Relaxed structures: Immm LiC(011) on P21 HfZrO4(001) [ferroelectric hafnia (100)]

4 cells of LiC(011) on 2 of HfZrO4(001), with [100] along [110]; the film is strained by −0.2% and −0.7% in the plane and +1.4% along its normal. The learned potential PET-MAD placed the film on the substrate, for up to three pairs of terminations. DFT then relaxed up to 6 Å on each side of the interface, with the rest of the substrate held and the rest of the film rigid, and the same atoms of each slab alone.

The interface (48 C, 16 Hf, 48 Li, 64 O and 16 Zr atoms), relaxed in r2SCAN+rVV10:
192
Lattice="5.0394 5.0603 0 -5.0394 5.0603 0 0 0 56" pbc="T T F"
O -0.033 1.251 7.083
O -0.033 6.311 7.083
O -2.488 3.938 7.258
O 2.551 3.938 7.258
Zr -1.22 2.526 8.041
Zr -1.22 7.587 8.041
Zr -3.819 5.111 8.191
Zr 1.22 5.111 8.191
O -2.753 6.674 8.894
O 2.286 6.674 8.894
O -0.081 3.786 9.164
O -0.081 8.847 9.164
O -0.124 1.265 9.687
O -0.124 6.325 9.687
O -2.727 4.186 10.012
O 2.312 4.186 10.012
Hf 1.201 2.529 10.619
Hf 1.201 7.589 10.619
Hf -1.18 5.081 10.936
Hf 3.86 5.081 10.936
O -2.212 6.807 11.512
O 2.828 6.807 11.512
O 0.189 3.791 11.921
O 0.189 8.852 11.921
O 0.182 1.266 12.238
O 0.182 6.327 12.238
O -2.145 4.362 12.725
O 2.894 4.362 12.725
Zr -1.181 2.51 13.255
Zr -1.181 7.57 13.255
Zr -3.864 5.04 13.585
Zr 1.175 5.04 13.585
O -2.9 6.892 14.116
O 2.14 6.892 14.116
O -0.198 3.784 14.659
O -0.198 8.844 14.659
O -0.207 1.252 14.828
O -0.206 6.313 14.828
O -2.866 4.335 15.354
O 2.173 4.335 15.354
Hf 1.164 2.516 15.876
Hf 1.164 7.576 15.876
Hf -1.168 5.046 16.212
Hf 3.871 5.046 16.212
O -2.177 6.865 16.733
O 2.862 6.865 16.733
O 0.202 3.782 17.259
O 0.202 8.843 17.259
O 0.193 1.254 17.429
O 0.193 6.314 17.429
O -2.144 4.362 17.972
O 2.895 4.362 17.972
Zr -1.18 2.51 18.502
Zr -1.18 7.57 18.502
Zr -3.863 5.04 18.832
Zr 1.176 5.04 18.832
O -2.899 6.892 19.363
O 2.141 6.892 19.363
O -0.196 3.784 19.906
O -0.196 8.844 19.906
O -0.205 1.252 20.075
O -0.205 6.313 20.075
O -2.865 4.335 20.601
O 2.174 4.335 20.601
Hf 1.165 2.516 21.123
Hf 1.165 7.576 21.123
Hf -1.167 5.046 21.458
Hf 3.872 5.046 21.458
O -2.176 6.865 21.98
O 2.863 6.865 21.98
O 0.189 3.789 22.451
O 0.197 8.852 22.454
O 0.165 1.245 22.779
O 0.176 6.309 22.771
O -2.168 4.316 23.226
O 2.871 4.312 23.204
Zr -1.193 2.54 23.772
Zr -1.2 7.59 23.779
Zr -3.845 5.03 24.093
Zr 1.205 5.031 24.106
O -2.834 6.78 24.641
O 2.232 6.791 24.679
O -0.033 3.679 25.011
O -0.047 8.757 25.012
O -0.145 6.185 25.606
O -0.09 1.153 25.688
O -2.73 4.154 25.914
O 2.402 4.183 25.852
Hf 1.304 2.588 26.424
Hf 1.158 7.581 26.402
Hf -1.265 4.976 26.889
Hf 3.843 5.102 26.911
O 2.336 6.381 27.437
O -2.303 6.661 27.366
O 0.055 3.631 27.584
O -0.069 8.633 27.647
Li -1.365 7.512 28.827
C -0.658 0.912 29.195
C -1.965 4.771 29.214
Li 2.051 5.787 29.211
Li 0.795 9.297 29.222
Li -0.254 3.249 29.322
C 2.127 3.59 29.681
C 0.716 7.061 30.016
C -0.912 1.337 30.347
C -2.299 5.003 30.398
C 1.385 3.952 30.619
C 0.044 7.844 30.708
Li 1.323 1.69 30.948
Li -2.61 2.871 31.048
Li 3.666 4.255 31.095
Li -0.164 5.433 31.075
Li -1.164 1.529 32.669
Li -2.512 5.26 32.678
Li 1.241 4.063 32.758
Li -0.018 7.884 32.816
C 1.042 1.777 33.223
C -2.727 3.03 33.238
C 3.546 4.351 33.201
C -0.263 5.549 33.219
C 0.459 2.336 34.181
C -3.321 3.601 34.181
C 2.979 4.867 34.181
C -0.801 6.132 34.181
Li -1.057 3.912 34.626
Li -4.837 5.177 34.626
Li 1.462 6.442 34.626
Li -2.317 7.707 34.626
Li 0.278 2.563 36.34
Li -3.501 3.828 36.34
Li 2.798 5.093 36.34
Li -0.981 6.359 36.34
C 0.014 0.341 36.788
C 2.534 2.871 36.788
C -1.246 4.136 36.788
C 1.274 6.666 36.788
C -0.545 0.814 37.801
C 1.975 3.344 37.801
C -1.805 4.609 37.801
C 0.715 7.139 37.801
Li -2.061 2.389 38.245
Li 0.459 4.919 38.245
Li -3.321 6.184 38.245
Li -0.801 8.715 38.245
Li -0.725 1.041 39.96
Li 1.794 3.571 39.96
Li -1.985 4.836 39.96
Li 0.535 7.366 39.96
C -2.249 2.613 40.408
C 0.27 5.144 40.408
C -3.509 6.409 40.408
C -0.989 8.939 40.408
C 0.971 1.822 41.42
C -2.808 3.087 41.42
C 3.491 4.352 41.42
C -0.288 5.617 41.42
Li -0.545 3.397 41.864
Li -4.324 4.662 41.864
Li 1.975 5.927 41.864
Li -1.805 7.192 41.864
Li 0.791 2.049 43.579
Li -2.989 3.314 43.579
Li 3.311 4.579 43.579
Li -0.469 5.844 43.579
C -0.733 3.621 44.027
C -4.513 4.886 44.027
C 1.787 6.151 44.027
C -1.993 7.416 44.027
C -0.047 0.396 44.977
C 2.472 2.926 44.977
C -1.307 4.191 44.977
C 1.212 6.721 44.977
Li -1.554 1.916 45.455
Li 0.965 4.446 45.455
Li -2.814 5.711 45.455
Li -0.294 8.242 45.455
Li -0.225 0.566 47.163
Li 2.294 3.096 47.163
Li -1.485 4.361 47.163
Li 1.034 6.891 47.163
C -1.725 2.076 47.649
C 0.794 4.606 47.649
C -2.985 5.871 47.649
C -0.465 8.401 47.649
C -2.339 2.698 48.539
C 0.18 5.229 48.539
C -3.599 6.494 48.539
C -1.079 9.024 48.539
Li -0.028 2.908 48.921
Li -3.807 4.173 48.921
Li 2.492 5.438 48.921
Li -1.288 6.703 48.921

The strained slab of Immm LiC(011) alone (48 C and 48 Li atoms), relaxed in r2SCAN+rVV10:
96
Lattice="5.0394 5.0603 0 -5.0394 5.0603 0 0 0 33.6" pbc="T T F"
Li -0.276 3.052 6.978
Li -4.055 4.317 6.978
Li 2.244 5.582 6.978
Li -1.536 6.847 6.978
C -0.48 0.727 7.373
C 2.04 3.257 7.373
C -1.74 4.522 7.373
C 0.78 7.052 7.373
C -1.102 1.356 8.257
C 1.417 3.886 8.257
C -2.362 5.151 8.257
C 0.158 7.681 8.257
Li 1.188 1.588 8.75
Li -2.591 2.853 8.75
Li 3.708 4.118 8.75
Li -0.072 5.383 8.75
Li -1.265 1.516 10.448
Li 1.255 4.046 10.448
Li -2.525 5.311 10.448
Li -0.005 7.841 10.448
C 1.008 1.767 10.924
C -2.771 3.032 10.924
C 3.528 4.297 10.924
C -0.252 5.562 10.924
C 0.436 2.33 11.882
C -3.344 3.595 11.882
C 2.956 4.86 11.882
C -0.824 6.125 11.882
Li -1.08 3.905 12.326
Li -4.86 5.17 12.326
Li 1.439 6.436 12.326
Li -2.34 7.701 12.326
Li 0.256 2.557 14.041
Li -3.524 3.822 14.041
Li 2.775 5.087 14.041
Li -1.004 6.352 14.041
C -0.009 0.334 14.489
C 2.511 2.865 14.489
C -1.269 4.13 14.489
C 1.251 6.66 14.489
C -0.568 0.808 15.501
C 1.952 3.338 15.501
C -1.827 4.603 15.501
C 0.692 7.133 15.501
Li -2.084 2.383 15.945
Li 0.436 4.913 15.945
Li -3.344 6.178 15.945
Li -0.824 8.708 15.945
Li -0.748 1.035 17.66
Li 1.772 3.565 17.66
Li -2.008 4.83 17.66
Li 0.512 7.36 17.66
C -2.272 2.607 18.108
C 0.248 5.137 18.108
C -3.532 6.402 18.108
C -1.012 8.933 18.108
C 0.949 1.815 19.121
C -2.831 3.081 19.121
C 3.468 4.346 19.121
C -0.311 5.611 19.121
Li -0.568 3.391 19.565
Li -4.347 4.656 19.565
Li 1.952 5.921 19.565
Li -1.827 7.186 19.565
Li 0.768 2.042 21.28
Li -3.011 3.307 21.28
Li 3.288 4.572 21.28
Li -0.492 5.838 21.28
C -0.756 3.615 21.728
C -4.536 4.88 21.728
C 1.764 6.145 21.728
C -2.016 7.41 21.728
C -0.07 0.39 22.677
C 2.449 2.92 22.677
C -1.33 4.185 22.677
C 1.19 6.715 22.677
Li -1.577 1.91 23.155
Li 0.943 4.44 23.155
Li -2.837 5.705 23.155
Li -0.317 8.235 23.155
Li -0.248 0.559 24.863
Li 2.271 3.09 24.863
Li -1.508 4.355 24.863
Li 1.012 6.885 24.863
C -1.748 2.069 25.349
C 0.772 4.599 25.349
C -3.008 5.865 25.349
C -0.488 8.395 25.349
C 1.417 1.427 26.239
C -2.362 2.692 26.239
C 3.937 3.957 26.239
C 0.158 5.222 26.239
Li -0.051 2.902 26.621
Li -3.83 4.167 26.621
Li 2.469 5.432 26.621
Li -1.31 6.697 26.621

The interface (48 C, 16 Hf, 48 Li, 64 O and 16 Zr atoms), relaxed in r2SCAN+rVV10:
192
Lattice="5.0394 5.0603 0 -5.0394 5.0603 0 0 0 56" pbc="T T F"
O 0.007 1.216 7.1
O 0.007 6.276 7.1
O -2.554 3.902 7.29
O 2.485 3.902 7.29
Hf 1.207 2.496 8.029
Hf 1.207 7.556 8.029
Hf -1.23 5.092 8.212
Hf 3.81 5.092 8.212
O -2.33 6.633 8.896
O 2.71 6.633 8.896
O 0.101 3.769 9.137
O 0.101 8.83 9.137
O 0.096 1.246 9.683
O 0.096 6.306 9.683
O -2.263 4.206 10.025
O 2.776 4.206 10.025
Zr -1.208 2.51 10.64
Zr -1.208 7.57 10.64
Zr -3.85 5.065 10.931
Zr 1.189 5.065 10.931
O -2.867 6.83 11.521
O 2.172 6.829 11.521
O -0.178 3.786 11.955
O -0.178 8.846 11.955
O -0.197 1.26 12.259
O -0.196 6.321 12.259
O -2.868 4.335 12.737
O 2.172 4.335 12.737
Hf 1.163 2.516 13.259
Hf 1.163 7.576 13.259
Hf -1.169 5.046 13.595
Hf 3.87 5.046 13.595
O -2.179 6.865 14.117
O 2.861 6.865 14.117
O 0.201 3.782 14.642
O 0.201 8.843 14.642
O 0.192 1.254 14.812
O 0.192 6.314 14.812
O -2.145 4.362 15.355
O 2.894 4.362 15.355
Zr -1.181 2.51 15.885
Zr -1.181 7.57 15.885
Zr -3.864 5.04 16.215
Zr 1.175 5.04 16.215
O -2.9 6.892 16.746
O 2.14 6.892 16.746
O -0.198 3.784 17.289
O -0.198 8.844 17.289
O -0.207 1.252 17.459
O -0.206 6.313 17.459
O -2.866 4.335 17.984
O 2.173 4.335 17.984
Hf 1.164 2.516 18.506
Hf 1.164 7.576 18.506
Hf -1.168 5.046 18.841
Hf 3.871 5.046 18.841
O -2.177 6.865 19.363
O 2.862 6.865 19.363
O 0.202 3.782 19.889
O 0.202 8.843 19.889
O 0.193 1.254 20.059
O 0.193 6.314 20.059
O -2.144 4.362 20.602
O 2.895 4.362 20.602
Zr -1.18 2.51 21.132
Zr -1.18 7.57 21.132
Zr -3.863 5.04 21.462
Zr 1.176 5.04 21.462
O -2.899 6.892 21.993
O 2.141 6.892 21.993
O -0.183 3.788 22.479
O -0.192 8.851 22.483
O -0.177 1.244 22.808
O -0.192 6.307 22.794
O -2.843 4.289 23.207
O 2.198 4.294 23.232
Hf 1.183 2.549 23.767
Hf 1.184 7.595 23.777
Hf -1.197 5.032 24.12
Hf 3.853 5.039 24.111
O 2.795 6.759 24.636
O -2.273 6.768 24.673
O 0.086 3.713 25.035
O 0.101 8.797 25.038
O 0.121 6.212 25.542
O 0.068 1.171 25.644
O -2.349 4.197 25.826
O 2.775 4.184 25.894
Zr -1.179 7.572 26.416
Zr -1.322 2.567 26.45
Zr 1.231 4.955 26.827
Zr -3.866 5.061 26.848
O 2.228 6.676 27.35
O -2.365 6.361 27.431
O -0.075 3.643 27.601
O 0.055 8.631 27.666
Li 1.334 7.494 28.847
C 0.592 0.946 29.189
Li 4.226 4.258 29.227
C 1.971 4.758 29.21
Li -2.111 5.798 29.218
Li 0.245 3.278 29.34
C -2.155 3.594 29.67
C -0.759 7.072 30.01
C 0.88 1.353 30.34
C 2.265 5.024 30.398
C -1.421 3.968 30.61
C -0.079 7.847 30.703
Li -1.353 1.701 30.938
Li 2.576 2.888 31.04
Li -3.7 4.264 31.09
Li 0.128 5.45 31.075
Li 1.131 1.544 32.661
Li 2.473 5.281 32.672
Li -1.279 4.078 32.752
Li -0.018 7.899 32.812
C -1.077 1.794 33.214
C 2.692 3.047 33.23
C -3.582 4.365 33.195
C 0.223 5.564 33.216
C -0.495 2.353 34.175
C 3.284 3.618 34.175
C -3.015 4.883 34.175
C 0.764 6.148 34.175
Li 1.021 3.928 34.619
Li 4.8 5.194 34.619
Li -1.499 6.459 34.619
Li 2.281 7.724 34.619
Li -0.315 2.58 36.334
Li 3.465 3.845 36.334
Li -2.835 5.11 36.334
Li 0.945 6.375 36.334
C -0.051 0.357 36.782
C -2.57 2.888 36.782
C 1.209 4.153 36.782
C -1.31 6.683 36.782
C 0.508 0.831 37.794
C -2.011 3.361 37.794
C 1.768 4.626 37.794
C -0.752 7.156 37.794
Li 2.024 2.406 38.238
Li -0.495 4.936 38.238
Li 3.284 6.201 38.238
Li 0.765 8.731 38.238
Li 0.689 1.058 39.953
Li -1.831 3.588 39.953
Li 1.949 4.853 39.953
Li -0.571 7.383 39.953
C 2.213 2.63 40.401
C -0.307 5.16 40.401
C 3.473 6.425 40.401
C 0.953 8.956 40.401
C -1.008 1.839 41.413
C 2.772 3.104 41.413
C -3.528 4.369 41.413
C 0.252 5.634 41.413
Li 0.508 3.414 41.858
Li 4.288 4.679 41.858
Li -2.011 5.944 41.858
Li 1.768 7.209 41.858
Li -0.828 2.065 43.573
Li 2.952 3.33 43.573
Li -3.347 4.595 43.573
Li 0.432 5.861 43.573
C 0.697 3.638 44.021
C 4.476 4.903 44.021
C -1.823 6.168 44.021
C 1.956 7.433 44.021
C 0.011 0.413 44.97
C -2.509 2.943 44.97
C 1.271 4.208 44.97
C -1.249 6.738 44.97
Li 1.518 1.933 45.448
Li -1.002 4.463 45.448
Li 2.778 5.728 45.448
Li 0.258 8.258 45.448
Li 0.189 0.582 47.156
Li -2.331 3.113 47.156
Li 1.449 4.378 47.156
Li -1.071 6.908 47.156
C 1.689 2.092 47.642
C -0.831 4.622 47.642
C 2.948 5.888 47.642
C 0.429 8.418 47.642
C 2.303 2.715 48.532
C -0.217 5.245 48.532
C 3.563 6.51 48.532
C 1.043 9.04 48.532
Li -0.009 2.925 48.914
Li 3.771 4.19 48.914
Li -2.529 5.455 48.914
Li 1.251 6.72 48.914
